Relaxed crystal structures

Sr2LaFe3O9 (P-3m1), relaxed in r2SCAN+U:
{"group": "P-3m1", "cell": {"a": 5.478, "c": 6.712}, "sites": [["Sr", "2d", "1/3", "2/3", 0.3353], ["La", "1a", 0, 0, 0], ["Fe", "1b", 0, 0, 0.5], ["Fe", "2d", "1/3", "2/3", 0.8295], ["O", "3e", 0.5, 0, 0], ["O", "6i", 0.1655, 0.8345, 0.675]]}

Sr5LaFeO8 (I4mm), relaxed in r2SCAN+U:
{"group": "I4mm", "cell": {"a": 3.749, "c": 33.642}, "sites": [["Fe", "2a", 0, 0, 0], ["Sr", "2a", 0, 0, 0.5529], ["Sr", "2a", 0, 0, 0.1314], ["Sr", "2a", 0, 0, 0.7064], ["Sr", "2a", 0, 0, 0.2823], ["Sr", "2a", 0, 0, 0.8575], ["La", "2a", 0, 0, 0.4398], ["O", "2a", 0, 0, 0.0589], ["O", "2a", 0, 0, 0.6306], ["O", "2a", 0, 0, 0.2075], ["O", "2a", 0, 0, 0.7818], ["O", "2a", 0, 0, 0.3611], ["O", "2a", 0, 0, 0.9278], ["O", "4b", 0.5, 0, 0.9912]]}

Sr4FeO5 (Pmn21), relaxed in r2SCAN+U:
{"group": "Pmn2_1", "cell": {"a": 3.695, "b": 23.857, "c": 3.649}, "sites": [["Sr", "2a", 0, 0.0539, 0], ["Sr", "2a", 0, 0.2693, 0.0021], ["Sr", "2a", 0, 0.6221, 0.0097], ["Sr", "2a", 0, 0.8383, 0.0003], ["Fe", "2a", 0, 0.4624, 0.0002], ["O", "2a", 0, 0.1616, 0.9999], ["O", "2a", 0, 0.3752, 0.998], ["O", "2a", 0, 0.5318, 0.6774], ["O", "2a", 0, 0.7304, 0.9988], ["O", "2a", 0, 0.9461, 0.9999]]}

Sr4FeO5 (P21/m), relaxed in r2SCAN+U:
{"group": "P2_1/m", "cell": {"a": 3.613, "b": 3.788, "c": 24.033, "beta": 94.04}, "sites": [["Fe", "2e", 0.0393, 0.25, 0.0458], ["Sr", "2e", 0.5769, 0.75, 0.1244], ["Sr", "2e", 0.1257, 0.25, 0.2335], ["Sr", "2e", 0.6751, 0.75, 0.3398], ["Sr", "2e", 0.225, 0.25, 0.4466], ["O", "2e", 0.0608, 0.75, 0.0414], ["O", "2e", 0.0739, 0.25, 0.1299], ["O", "2e", 0.6244, 0.75, 0.2324], ["O", "2e", 0.1751, 0.25, 0.3401], ["O", "2e", 0.725, 0.75, 0.4465]]}
